Relaxed structures from a DFT study of CoCp2 adsorbed on bare NiAl(110)

They can include metastable forms and reference structures, such as a clean host or a free molecule. Learned potentials proposed many of the starting structures, and made any amorphous part.

A slab (Al32C10CoH10Ni32, net moment 0.5 μB), relaxed in r2SCAN+rVV10 with the first 32 atoms held:
85
Lattice="11.4299 0 0 -5.7149 8.0822 0 0 0 27" pbc="T T F"
Al 1.429 0 5
Al 4.286 0 5
Al 7.144 0 5
Al 10.001 0 5
Ni 0 2.021 5
Ni 2.857 2.021 5
Ni 5.715 2.021 5
Ni 8.572 2.021 5
Al -1.429 4.041 5
Al 1.429 4.041 5
Al 4.286 4.041 5
Al 7.144 4.041 5
Ni -2.857 6.062 5
Ni 0 6.062 5
Ni 2.857 6.062 5
Ni 5.715 6.062 5
Ni 0 0 7.021
Ni 2.857 0 7.021
Ni 5.715 0 7.021
Ni 8.572 0 7.021
Al -1.429 2.021 7.021
Al 1.429 2.021 7.021
Al 4.286 2.021 7.021
Al 7.144 2.021 7.021
Ni -2.857 4.041 7.021
Ni 0 4.041 7.021
Ni 2.857 4.041 7.021
Ni 5.715 4.041 7.021
Al -4.286 6.062 7.021
Al -1.429 6.062 7.021
Al 1.429 6.062 7.021
Al 4.286 6.062 7.021
Al 1.426 0.001 9.043
Al 4.286 0.001 9.042
Al 7.145 0.001 9.044
Al 10.001 0.001 9.047
Ni 0 2.021 9.015
Ni 2.857 2.02 9.015
Ni 5.715 2.02 9.015
Ni 8.572 2.021 9.015
Al -1.429 4.041 9.042
Al 1.431 4.04 9.044
Al 4.286 4.04 9.048
Al 7.141 4.04 9.043
Ni -2.862 6.062 9.006
Ni 0.004 6.062 9.007
Ni 2.859 6.062 9.015
Ni 5.713 6.062 9.014
Ni 0.002 0 10.958
Ni 2.856 0 10.952
Ni 5.716 0 10.953
Ni 8.57 0 10.958
Ni 0.001 4.04 10.953
Ni 2.855 4.041 10.958
Ni 5.717 4.041 10.957
Ni 8.57 4.04 10.952
Al -1.429 2.019 11.136
Al 1.429 2.021 11.139
Al 4.286 2.021 11.136
Al 7.143 2.02 11.138
Al -4.287 6.062 11.126
Al -1.429 6.061 11.1
Al 1.429 6.061 11.128
Al 4.286 6.061 11.139
H -2.803 4.412 13.765
H -0.131 4.394 13.808
H -2.785 7.71 13.786
H -0.113 7.69 13.82
C -2.188 4.382 14.656
C -0.774 4.373 14.679
C -2.167 7.722 14.675
C -0.752 7.711 14.693
Co -1.484 6.042 15.668
C -2.649 4.41 16.01
C -0.355 4.391 16.047
C -2.624 7.687 16.03
C -0.33 7.671 16.06
H 7.747 4.454 16.319
H -3.657 7.653 16.342
H 0.668 4.42 16.389
H 0.694 7.624 16.398
C -1.516 4.371 16.872
C -1.488 7.7 16.889
H -1.533 4.402 17.951
H -1.502 7.658 17.967

A slab (Al32C10CoH10Ni32, net moment 0.5 μB), relaxed in r2SCAN+rVV10 with the first 32 atoms held:
85
Lattice="11.4299 0 0 -5.7149 8.0822 0 0 0 27" pbc="T T F"
Al 1.429 0 5
Al 4.286 0 5
Al 7.144 0 5
Al 10.001 0 5
Ni 0 2.021 5
Ni 2.857 2.021 5
Ni 5.715 2.021 5
Ni 8.572 2.021 5
Al -1.429 4.041 5
Al 1.429 4.041 5
Al 4.286 4.041 5
Al 7.144 4.041 5
Ni -2.857 6.062 5
Ni 0 6.062 5
Ni 2.857 6.062 5
Ni 5.715 6.062 5
Ni 0 0 7.021
Ni 2.857 0 7.021
Ni 5.715 0 7.021
Ni 8.572 0 7.021
Al -1.429 2.021 7.021
Al 1.429 2.021 7.021
Al 4.286 2.021 7.021
Al 7.144 2.021 7.021
Ni -2.857 4.041 7.021
Ni 0 4.041 7.021
Ni 2.857 4.041 7.021
Ni 5.715 4.041 7.021
Al -4.286 6.062 7.021
Al -1.429 6.062 7.021
Al 1.429 6.062 7.021
Al 4.286 6.062 7.021
Al 1.428 -0.001 9.048
Al 4.283 -0.001 9.043
Al 7.144 0 9.042
Al 10.002 0 9.045
Ni 0.001 2.021 9.016
Ni 2.854 2.021 9.013
Ni 5.712 2.021 9.006
Ni 8.577 2.021 9.007
Al -1.427 4.042 9.045
Al 1.428 4.042 9.048
Al 4.283 4.042 9.043
Al 7.144 4.042 9.042
Ni -2.858 6.061 9.015
Ni -0.001 6.062 9.015
Ni 2.857 6.062 9.015
Ni 5.714 6.061 9.015
Ni 2.859 0 10.957
Ni 5.712 0 10.951
Ni 8.572 0 10.954
Ni 11.427 0.001 10.958
Ni -2.858 4.042 10.954
Ni -0.002 4.041 10.958
Ni 2.86 4.042 10.957
Ni 5.712 4.042 10.951
Al 1.429 2.021 11.139
Al 4.284 2.021 11.12
Al 7.144 2.021 11.101
Al 9.999 2.021 11.132
Al -4.287 6.063 11.136
Al -1.43 6.061 11.138
Al 1.428 6.061 11.136
Al 4.285 6.063 11.139
H 5.627 0.379 13.713
H 5.633 3.673 13.732
H 8.293 0.352 13.887
H 8.301 3.655 13.874
C 6.197 0.352 14.633
C 6.215 3.688 14.646
C 7.608 0.336 14.726
C 7.628 3.68 14.721
Co 6.851 2.013 15.672
C 5.666 0.382 15.962
C 5.7 3.665 15.981
C 7.956 0.365 16.113
C 7.991 3.64 16.103
H 4.618 0.428 16.217
H 4.655 3.636 16.248
H 8.96 0.396 16.508
H -2.43 3.591 16.485
C 6.754 0.348 16.88
C 6.799 3.676 16.885
H 6.684 0.385 17.956
H 6.743 3.638 17.962

A slab (Al32C10CoH10Ni32, net moment 0.5 μB), relaxed in r2SCAN+rVV10 with the first 32 atoms held:
85
Lattice="11.4299 0 0 -5.7149 8.0822 0 0 0 27" pbc="T T F"
Al 1.429 0 5
Al 4.286 0 5
Al 7.144 0 5
Al 10.001 0 5
Ni 0 2.021 5
Ni 2.857 2.021 5
Ni 5.715 2.021 5
Ni 8.572 2.021 5
Al -1.429 4.041 5
Al 1.429 4.041 5
Al 4.286 4.041 5
Al 7.144 4.041 5
Ni -2.857 6.062 5
Ni 0 6.062 5
Ni 2.857 6.062 5
Ni 5.715 6.062 5
Ni 0 0 7.021
Ni 2.857 0 7.021
Ni 5.715 0 7.021
Ni 8.572 0 7.021
Al -1.429 2.021 7.021
Al 1.429 2.021 7.021
Al 4.286 2.021 7.021
Al 7.144 2.021 7.021
Ni -2.857 4.041 7.021
Ni 0 4.041 7.021
Ni 2.857 4.041 7.021
Ni 5.715 4.041 7.021
Al -4.286 6.062 7.021
Al -1.429 6.062 7.021
Al 1.429 6.062 7.021
Al 4.286 6.062 7.021
Al 1.429 0.003 9.046
Al 4.284 0.002 9.043
Al 7.144 0.002 9.041
Al 10.003 0.002 9.044
Ni 0 2.022 9.016
Ni 2.857 2.022 9.015
Ni 5.715 2.021 9.014
Ni 8.572 2.021 9.014
Al -1.43 4.041 9.045
Al 1.429 4.041 9.044
Al 4.287 4.041 9.044
Al 7.144 4.041 9.046
Ni -2.861 6.062 9.012
Ni -0.002 6.063 9.008
Ni 2.859 6.063 9.008
Ni 5.719 6.063 9.011
Ni 0 0.003 10.956
Ni 2.857 0.002 10.956
Ni 5.715 0 10.953
Ni 8.572 0 10.953
Ni -2.858 4.042 10.956
Ni 0 4.044 10.956
Ni 2.857 4.044 10.956
Ni 5.716 4.042 10.956
Al -1.429 2.022 11.138
Al 1.429 2.024 11.142
Al 4.287 2.022 11.138
Al 7.143 2.02 11.138
Al -4.286 6.063 11.141
Al -1.434 6.062 11.114
Al 1.428 6.062 11.109
Al 4.291 6.062 11.114
H -0.168 7.637 13.775
H 3.037 7.636 13.79
H 3.03 4.958 13.944
H -0.216 4.962 13.976
C -0.218 7.072 14.697
C 3.077 7.055 14.703
C 3.078 5.64 14.782
C -0.246 5.66 14.802
Co 1.425 6.425 15.75
C -0.209 7.617 16.022
C 3.085 7.575 16.037
C -0.225 5.328 16.192
C 3.055 5.284 16.165
H 8.776 0.539 16.3
H 5.552 0.585 16.265
H -0.2 4.329 16.599
H 3.009 4.277 16.553
C -0.248 6.54 16.948
C 3.104 6.481 16.943
H 3.085 6.542 18.02
H -0.223 6.62 18.023

A slab (Al32C10CoH10Ni32, net moment 0.5 μB), relaxed in r2SCAN+rVV10 with the first 32 atoms held:
85
Lattice="11.4299 0 0 -5.7149 8.0822 0 0 0 27" pbc="T T F"
Al 1.429 0 5
Al 4.286 0 5
Al 7.144 0 5
Al 10.001 0 5
Ni 0 2.021 5
Ni 2.857 2.021 5
Ni 5.715 2.021 5
Ni 8.572 2.021 5
Al -1.429 4.041 5
Al 1.429 4.041 5
Al 4.286 4.041 5
Al 7.144 4.041 5
Ni -2.857 6.062 5
Ni 0 6.062 5
Ni 2.857 6.062 5
Ni 5.715 6.062 5
Ni 0 0 7.021
Ni 2.857 0 7.021
Ni 5.715 0 7.021
Ni 8.572 0 7.021
Al -1.429 2.021 7.021
Al 1.429 2.021 7.021
Al 4.286 2.021 7.021
Al 7.144 2.021 7.021
Ni -2.857 4.041 7.021
Ni 0 4.041 7.021
Ni 2.857 4.041 7.021
Ni 5.715 4.041 7.021
Al -4.286 6.062 7.021
Al -1.429 6.062 7.021
Al 1.429 6.062 7.021
Al 4.286 6.062 7.021
Al 1.43 0.002 9.044
Al 4.286 0.002 9.046
Al 7.142 0.002 9.044
Al 10.002 0.002 9.043
Ni 0.001 2.021 9.015
Ni 2.857 2.022 9.016
Ni 5.715 2.022 9.015
Ni 8.573 2.021 9.015
Al -1.428 4.04 9.047
Al 1.428 4.041 9.045
Al 4.285 4.041 9.043
Al 7.146 4.04 9.044
Ni -2.853 6.063 9.011
Ni -0.003 6.063 9.012
Ni 2.855 6.063 9.008
Ni 5.717 6.062 9.007
Ni 0.001 0 10.956
Ni 2.857 0.002 10.957
Ni 5.715 0.003 10.956
Ni 8.573 0 10.954
Ni -2.857 4.041 10.956
Ni 0 4.042 10.957
Ni 2.857 4.044 10.957
Ni 5.715 4.043 10.954
Al -1.428 2.02 11.139
Al 1.429 2.022 11.139
Al 4.286 2.024 11.141
Al 7.144 2.022 11.139
Al -4.281 6.062 11.109
Al -1.429 6.063 11.141
Al 1.425 6.064 11.118
Al 4.288 6.063 11.107
H 3.018 7.713 13.807
H 5.831 4.747 13.858
H -5.226 7.404 13.895
H 2.651 5.061 13.963
C 5.962 5.348 14.749
C 2.897 7.153 14.725
C 2.699 5.736 14.807
C 6.163 6.766 14.769
Co 4.435 6.271 15.757
C 2.943 7.67 16.044
C 5.931 4.887 16.09
C 6.25 7.18 16.121
C 2.625 5.379 16.177
H 8.831 0.617 16.315
H 5.761 3.869 16.406
H 0.651 0.113 16.468
H 2.515 4.38 16.567
C 6.064 6.025 16.942
C 2.819 6.569 16.946
H 6.036 6.013 18.022
H 2.859 6.625 18.023

A slab (Al32C10CoH10Ni32, net moment 0.4 μB), relaxed in rev-vdW-DF2 with the first 32 atoms held:
85
Lattice="11.5225 0 0 -5.7612 8.1476 0 0 0 27.2187" pbc="T T F"
Al 1.441 0 5.04
Al 4.321 0 5.04
Al 7.202 0 5.04
Al 10.082 0 5.04
Ni 0 2.037 5.04
Ni 2.88 2.037 5.04
Ni 5.761 2.037 5.04
Ni 8.641 2.037 5.04
Al -1.441 4.074 5.04
Al 1.441 4.074 5.04
Al 4.321 4.074 5.04
Al 7.202 4.074 5.04
Ni -2.88 6.111 5.04
Ni 0 6.111 5.04
Ni 2.88 6.111 5.04
Ni 5.761 6.111 5.04
Ni 0 0 7.078
Ni 2.88 0 7.078
Ni 5.761 0 7.078
Ni 8.641 0 7.078
Al -1.441 2.037 7.078
Al 1.441 2.037 7.078
Al 4.321 2.037 7.078
Al 7.202 2.037 7.078
Ni -2.88 4.074 7.078
Ni 0 4.074 7.078
Ni 2.88 4.074 7.078
Ni 5.761 4.074 7.078
Al -4.321 6.111 7.078
Al -1.441 6.111 7.078
Al 1.441 6.111 7.078
Al 4.321 6.111 7.078
Al 1.437 0.002 9.119
Al 4.32 0.002 9.117
Al 7.204 0.002 9.119
Al 10.082 0.002 9.124
Ni 0 2.039 9.084
Ni 2.88 2.037 9.084
Ni 5.761 2.037 9.084
Ni 8.642 2.039 9.084
Al -1.44 4.074 9.117
Al 1.443 4.074 9.12
Al 4.321 4.074 9.124
Al 7.199 4.074 9.119
Ni -2.886 6.112 9.075
Ni 0.005 6.112 9.075
Ni 2.883 6.112 9.084
Ni 5.758 6.112 9.083
Ni 2.877 0.003 11.044
Ni 5.763 0.003 11.044
Ni 0.002 4.074 11.046
Ni 8.639 4.074 11.045
Ni 0.002 0.002 11.052
Ni 8.64 0.001 11.052
Ni 2.878 4.075 11.052
Ni 5.763 4.075 11.052
Al -1.44 2.038 11.237
Al 1.44 2.039 11.241
Al 4.32 2.039 11.235
Al 7.201 2.038 11.24
Al -4.322 6.113 11.226
Al -1.441 6.113 11.191
Al 1.44 6.112 11.228
Al 4.321 6.112 11.24
H -0.162 7.779 13.849
H -2.851 4.517 13.892
H -0.165 4.497 13.885
H -2.847 7.799 13.887
C -2.222 4.496 14.783
C -0.789 4.485 14.779
C -2.208 7.823 14.771
C -0.776 7.813 14.751
Co -1.49 6.161 15.765
C -2.662 4.504 16.14
C -0.342 4.487 16.134
C -2.632 7.839 16.133
C -0.312 7.822 16.099
H 0.727 7.79 16.416
H 0.694 4.508 16.462
H 7.827 4.542 16.474
H -3.662 7.821 16.48
C -1.499 4.519 16.979
C -1.46 7.817 16.958
H -1.442 7.789 18.045
H -1.495 4.559 18.066

A slab (Al32C10CoH10Ni32, net moment 0.6 μB), relaxed in vdW-DF2 with the first 32 atoms held:
85
Lattice="11.7522 0 0 -5.8761 8.3101 0 0 0 27.7614" pbc="T T F"
Al 1.469 0 5.141
Al 4.407 0 5.141
Al 7.346 0 5.141
Al 10.283 0 5.141
Ni 0 2.078 5.141
Ni 2.938 2.078 5.141
Ni 5.876 2.078 5.141
Ni 8.814 2.078 5.141
Al -1.469 4.155 5.141
Al 1.469 4.155 5.141
Al 4.407 4.155 5.141
Al 7.346 4.155 5.141
Ni -2.938 6.233 5.141
Ni 0 6.233 5.141
Ni 2.938 6.233 5.141
Ni 5.876 6.233 5.141
Ni 0 0 7.219
Ni 2.938 0 7.219
Ni 5.876 0 7.219
Ni 8.814 0 7.219
Al -1.469 2.078 7.219
Al 1.469 2.078 7.219
Al 4.407 2.078 7.219
Al 7.346 2.078 7.219
Ni -2.938 4.155 7.219
Ni 0 4.155 7.219
Ni 2.938 4.155 7.219
Ni 5.876 4.155 7.219
Al -4.407 6.233 7.219
Al -1.469 6.233 7.219
Al 1.469 6.233 7.219
Al 4.407 6.233 7.219
Ni -2.942 6.233 9.246
Ni 0.004 6.233 9.246
Al 1.467 0.001 9.313
Al 4.407 0.001 9.311
Al 7.348 0.001 9.313
Al 10.283 0.001 9.317
Ni 0 2.078 9.253
Ni 2.938 2.077 9.253
Ni 5.876 2.077 9.253
Ni 8.814 2.078 9.253
Al -1.469 4.154 9.311
Al 1.471 4.154 9.313
Al 4.407 4.155 9.317
Al 7.343 4.154 9.313
Ni 2.94 6.233 9.254
Ni 5.874 6.233 9.254
Ni 0.002 0 11.29
Ni 2.936 0.001 11.284
Ni 5.879 0.001 11.284
Ni 8.813 0 11.29
Ni 0.003 4.154 11.284
Ni 2.936 4.155 11.29
Ni 5.877 4.155 11.29
Ni 8.812 4.154 11.284
Al -1.469 6.233 11.428
Al -1.469 2.077 11.469
Al 1.469 2.078 11.474
Al 4.407 2.079 11.469
Al 7.345 2.078 11.473
Al -4.407 6.233 11.464
Al 1.469 6.232 11.462
Al 4.407 6.233 11.473
H -0.104 4.482 14.332
H -0.102 7.965 14.322
H -2.793 4.492 14.35
H -2.791 7.977 14.357
C -2.164 4.479 15.228
C -0.721 4.474 15.218
C -2.156 7.985 15.23
C -0.714 7.978 15.212
Co -1.429 6.23 16.208
C -2.598 4.469 16.584
C -0.267 4.46 16.567
C -2.583 8 16.589
C -0.252 7.991 16.559
H 0.761 4.47 16.892
H 8.131 4.487 16.924
H -3.603 7.99 16.935
H 0.778 7.972 16.877
C -1.426 4.504 17.416
C -1.406 7.956 17.415
H -1.419 4.528 18.495
H -1.392 7.933 18.493
